Relaxed crystal structures

Hf4InN (P2/m), relaxed in r2SCAN:
{"group": "P2/m", "cell": {"a": 5.418, "b": 3.227, "c": 13.006, "beta": 98.61}, "sites": [["Hf", "1a", 0, 0, 0], ["Hf", "1e", 0.5, 0.5, 0], ["Hf", "2m", 0.1375, 0, 0.3981], ["Hf", "2m", 0.4442, 0, 0.2105], ["Hf", "2n", 0.0678, 0.5, 0.8041], ["In", "2n", 0.349, 0.5, 0.5997], ["N", "2m", 0.2896, 0, 0.8997]]}

Hf5Sn2 (C2/m), relaxed in r2SCAN:
{"group": "C2/m", "cell": {"a": 10.435, "b": 4.033, "c": 7.298, "beta": 96.38}, "sites": [["Hf", "2a", 0, 0, 0], ["Hf", "4i", 0.7146, 0, 0.1412], ["Hf", "4i", 0.141, 0, 0.4298], ["Sn", "4i", 0.4242, 0, 0.2733]]}
